Relaxed structures: ScBr2I

In ScBr2I, every Sc atom was replaced by Al, Ga or Bi. Each began in the structure of ScBr2I, and the atoms and the lattice relaxed within its symmetry.

ScBr2I (C2/m), relaxed in rev-vdW-DF2 (VASP):
{"group": "C2/m", "cell": {"a": 6.691, "b": 12.152, "c": 6.722, "beta": 105.65}, "sites": [["Br", "8j", 0.2404, 0.3205, 0.2359], ["I", "4i", 0.2305, 0, 0.2611], ["Sc", "4g", 0, 0.1702, 0]]}

ScBr2I (C2/m), relaxed in vdW-DF (SIESTA):
{"group": "C2/m", "cell": {"a": 6.862, "b": 12.482, "c": 6.992, "beta": 105.09}, "sites": [["Br", "8j", 0.2399, 0.318, 0.2294], ["I", "4i", 0.2233, 0, 0.2535], ["Sc", "4g", 0, 0.1703, 0]]}

AlBr2I (C2/m), relaxed in HSE06+D3 (VASP):
{"group": "C2/m", "cell": {"a": 6.4, "b": 11.663, "c": 6.842, "beta": 104.74}, "sites": [["Al", "4g", 0, 0.1707, 0], ["Br", "8j", 0.2379, 0.3174, 0.2154], ["I", "4i", 0.2156, 0, 0.2417]]}

AlBr2I (C2/m), relaxed in rev-vdW-DF2 (VASP):
{"group": "C2/m", "cell": {"a": 6.409, "b": 11.664, "c": 6.617, "beta": 105.2}, "sites": [["Al", "4g", 0, 0.1705, 0], ["Br", "8j", 0.2384, 0.3194, 0.2259], ["I", "4i", 0.2231, 0, 0.253]]}

AlBr2I (C2/m), relaxed in r2SCAN+D3(BJ) (VASP):
{"group": "C2/m", "cell": {"a": 6.387, "b": 11.647, "c": 6.648, "beta": 105.07}, "sites": [["Al", "4g", 0, 0.1708, 0], ["Br", "8j", 0.2385, 0.3183, 0.2225], ["I", "4i", 0.2203, 0, 0.25]]}

AlBr2I (C2/m), relaxed in vdW-DF (SIESTA):
{"group": "C2/m", "cell": {"a": 6.579, "b": 11.969, "c": 6.885, "beta": 104.97}, "sites": [["Al", "4g", 0, 0.1701, 0], ["Br", "8j", 0.2378, 0.3181, 0.221], ["I", "4i", 0.2193, 0, 0.2469]]}

GaBr2I (C2/m), relaxed in rev-vdW-DF2 (VASP):
{"group": "C2/m", "cell": {"a": 6.507, "b": 11.74, "c": 6.652, "beta": 105.82}, "sites": [["Br", "8j", 0.2383, 0.3206, 0.2302], ["Ga", "4g", 0, 0.1689, 0], ["I", "4i", 0.2261, 0, 0.2574]]}

GaBr2I (C2/m), relaxed in r2SCAN+D3(BJ) (VASP):
{"group": "C2/m", "cell": {"a": 6.472, "b": 11.718, "c": 6.665, "beta": 105.53}, "sites": [["Br", "8j", 0.2379, 0.3193, 0.2266], ["Ga", "4g", 0, 0.1686, 0], ["I", "4i", 0.2228, 0, 0.2542]]}

GaBr2I (C2/m), relaxed in vdW-DF (SIESTA):
{"group": "C2/m", "cell": {"a": 6.73, "b": 12.152, "c": 6.965, "beta": 105.6}, "sites": [["Br", "8j", 0.238, 0.3191, 0.2259], ["Ga", "4g", 0, 0.1689, 0], ["I", "4i", 0.2227, 0, 0.2518]]}

BiBr2I (C2/m), relaxed in rev-vdW-DF2 (VASP):
{"group": "C2/m", "cell": {"a": 7.173, "b": 12.947, "c": 6.939, "beta": 107.21}, "sites": [["Bi", "4g", 0, 0.1673, 0], ["Br", "8j", 0.2442, 0.3253, 0.2528], ["I", "4i", 0.2482, 0, 0.2755]]}

BiBr2I (C2/m), relaxed in r2SCAN+D3(BJ) (VASP):
{"group": "C2/m", "cell": {"a": 7.167, "b": 12.99, "c": 6.957, "beta": 107.1}, "sites": [["Bi", "4g", 0, 0.1669, 0], ["Br", "8j", 0.2438, 0.3233, 0.2491], ["I", "4i", 0.2434, 0, 0.2742]]}

BiBr2I (C2/m), relaxed in vdW-DF (SIESTA):
{"group": "C2/m", "cell": {"a": 7.421, "b": 13.39, "c": 7.199, "beta": 106.71}, "sites": [["Bi", "4g", 0, 0.1673, 0], ["Br", "8j", 0.2434, 0.3234, 0.2478], ["I", "4i", 0.2399, 0, 0.2693]]}

GaBr2I (C2/m), held on the lattice of ScBr2I, relaxed in HSE06+D3 (VASP):
{"group": "C2/m", "cell": {"a": 6.764, "b": 12.259, "c": 6.961, "beta": 105.61}, "sites": [["Br", "8j", 0.2409, 0.312, 0.2147], ["Ga", "4g", 0, 0.1698, 0], ["I", "4i", 0.204, 0, 0.2397]]}

GaBr2I (C2/m), held on the lattice of ScBr2I, relaxed in rev-vdW-DF2 (VASP):
{"group": "C2/m", "cell": {"a": 6.691, "b": 12.153, "c": 6.722, "beta": 105.69}, "sites": [["Br", "8j", 0.2401, 0.3157, 0.2264], ["Ga", "4g", 0, 0.1688, 0], ["I", "4i", 0.2153, 0, 0.2527]]}

GaBr2I (C2/m), held on the lattice of ScBr2I, relaxed in r2SCAN+D3(BJ) (VASP):
{"group": "C2/m", "cell": {"a": 6.712, "b": 12.199, "c": 6.757, "beta": 105.79}, "sites": [["Br", "8j", 0.2415, 0.3135, 0.2224], ["Ga", "4g", 0, 0.1692, 0], ["I", "4i", 0.2105, 0, 0.2487]]}

GaBr2I (C2/m), held on the lattice of ScBr2I, relaxed in vdW-DF (SIESTA):
{"group": "C2/m", "cell": {"a": 6.862, "b": 12.477, "c": 6.991, "beta": 105.0}, "sites": [["Br", "8j", 0.2374, 0.3157, 0.2236], ["Ga", "4g", 0, 0.1686, 0], ["I", "4i", 0.2139, 0, 0.2486]]}
